Relaxed surfaces of Cr2CoB2 (Immm)

Miller indices refer to the conventional cell with roughly a = 6.6 Å, b = 4.5 Å, c = 3.0 Å. A slab's termination, or an adsorbate's site, needn't be the most stable one. Unless it was free, the lattice is the bulk crystal's, which may come from another functional.

A (211) slab (8 B, 4 Co and 8 Cr atoms), relaxed in RPBE:
20
Lattice="4.2793 0 0 -1.1779 5.2179 0 0 0 21.089" pbc="T T F"
B 3.254 3.41 7.199
B 0.092 2.152 7.426
Co 0.148 0.154 7.61
Cr 2.317 1.498 7.551
Cr 1.183 3.94 7.82
B 1.289 0.001 9.181
Co 1.035 1.972 9.422
Cr 3.228 3.389 9.375
Cr 3.267 0.669 9.765
B 1.025 3.931 10.002
B 2.223 2.13 11.087
Cr 1.159 0.174 11.324
Cr 0.02 2.672 11.714
Co 2.213 4.089 11.667
B 3.137 0.842 11.908
Cr 2.065 2.121 13.269
Co -0.001 0.689 13.479
Cr 0.931 4.563 13.538
B 3.156 3.909 13.663
B -0.006 2.651 13.891

A (211) slab with H added as an adsorbate (16 B, 8 Co, 16 Cr and 1 H atoms), relaxed in RPBE with the first 20 atoms held:
41
Lattice="3.1013 5.2179 0 -5.4572 5.2179 0 0 0 21.089" pbc="T T F"
B -1.026 3.41 5.949
B -2.203 8.628 5.949
B 0.092 2.152 6.176
B -1.086 7.37 6.176
Cr -3.14 6.716 6.301
Cr 1.139 6.716 6.301
Co -5.31 5.372 6.36
Co -1.03 5.372 6.36
Cr -3.096 3.94 6.57
Cr 1.183 3.94 6.57
B -4.168 5.219 7.931
B 0.111 5.219 7.931
Cr -1.051 3.389 8.125
Cr -2.229 8.607 8.125
Co 1.035 1.972 8.172
Co -0.142 7.19 8.172
Cr -2.19 5.887 8.515
Cr 2.089 5.887 8.515
B -3.254 3.931 8.752
B 1.025 3.931 8.752
B -2.052 2.129 9.844
B -3.233 7.348 9.833
Cr -4.298 5.388 10.094
Cr -0.009 5.397 10.076
Co -2.062 4.09 10.413
Co 2.211 4.089 10.411
Cr 0.021 2.678 10.473
Cr -1.157 7.892 10.458
B 1.991 6.064 10.645
B -2.316 6.063 10.655
Cr -3.37 7.348 12.011
Cr 0.895 7.324 12.032
Co -1.181 5.914 12.224
Co -0.014 0.719 12.284
Cr -3.341 4.563 12.278
Cr 0.93 4.587 12.302
B -1.105 3.915 12.375
B -2.286 9.137 12.373
B 0.052 2.695 12.62
B -1.18 7.879 12.629
H 1.629 6.037 13.183

A (211) slab with N added as an adsorbate (16 B, 8 Co, 16 Cr and 1 N atoms), relaxed in RPBE with the first 20 atoms held:
41
Lattice="3.1013 5.2179 0 -5.4572 5.2179 0 0 0 21.089" pbc="T T F"
B -1.026 3.41 5.949
B -2.203 8.628 5.949
B 0.092 2.152 6.176
B -1.086 7.37 6.176
Cr -3.14 6.716 6.301
Cr 1.139 6.716 6.301
Co -5.31 5.372 6.36
Co -1.03 5.372 6.36
Cr -3.096 3.94 6.57
Cr 1.183 3.94 6.57
B -4.168 5.219 7.931
B 0.111 5.219 7.931
Cr -1.051 3.389 8.125
Cr -2.229 8.607 8.125
Co 1.035 1.972 8.172
Co -0.142 7.19 8.172
Cr -2.19 5.887 8.515
Cr 2.089 5.887 8.515
B -3.254 3.931 8.752
B 1.025 3.931 8.752
B -2.027 2.126 9.847
B -3.229 7.327 9.833
Cr -4.295 5.393 10.092
Cr 0.016 5.395 10.105
Co 2.213 4.071 10.335
Co -2.056 4.105 10.406
Cr 0.036 2.662 10.475
Cr -1.152 7.914 10.457
B -2.278 6.074 10.643
B 2.032 6.044 10.704
Cr -2.13 2.14 12.022
Cr -3.327 7.366 12.073
Cr 0.992 4.624 12.24
Co -1.115 5.972 12.228
B -2.213 9.169 12.17
Co 0.078 0.783 12.389
B -1.094 3.986 12.354
Cr -3.293 4.583 12.385
B -0.007 2.772 12.623
B -1.083 7.924 12.596
N -3.581 6.075 13.29

A (211) slab with N added as an adsorbate (16 B, 8 Co, 16 Cr and 1 N atoms), relaxed in RPBE with the first 20 atoms held:
41
Lattice="3.1013 5.2179 0 -5.4572 5.2179 0 0 0 21.089" pbc="T T F"
B -1.026 3.41 5.949
B -2.203 8.628 5.949
B 0.092 2.152 6.176
B -1.086 7.37 6.176
Cr -3.14 6.716 6.301
Cr 1.139 6.716 6.301
Co -5.31 5.372 6.36
Co -1.03 5.372 6.36
Cr -3.096 3.94 6.57
Cr 1.183 3.94 6.57
B -4.168 5.219 7.931
B 0.111 5.219 7.931
Cr -1.051 3.389 8.125
Cr -2.229 8.607 8.125
Co 1.035 1.972 8.172
Co -0.142 7.19 8.172
Cr -2.19 5.887 8.515
Cr 2.089 5.887 8.515
B -3.254 3.931 8.752
B 1.025 3.931 8.752
B -2.047 2.138 9.83
B -3.241 7.346 9.83
Cr -4.288 5.387 10.097
Cr -0.004 5.386 10.081
Co -2.057 4.104 10.423
Co 2.205 4.075 10.392
Cr -1.154 7.904 10.438
Cr 0.019 2.678 10.485
B -2.321 6.073 10.652
B 1.978 6.068 10.66
Cr 0.862 7.344 12.007
Cr -3.359 7.349 12.079
Cr 0.93 4.711 12.242
Co -1.175 5.942 12.21
Co 0.008 0.693 12.273
Cr -3.309 4.545 12.312
B -2.242 9.143 12.259
B -1.133 3.947 12.4
B -1.16 7.885 12.628
B -0.086 2.718 12.785
N 0.917 1.929 13.448
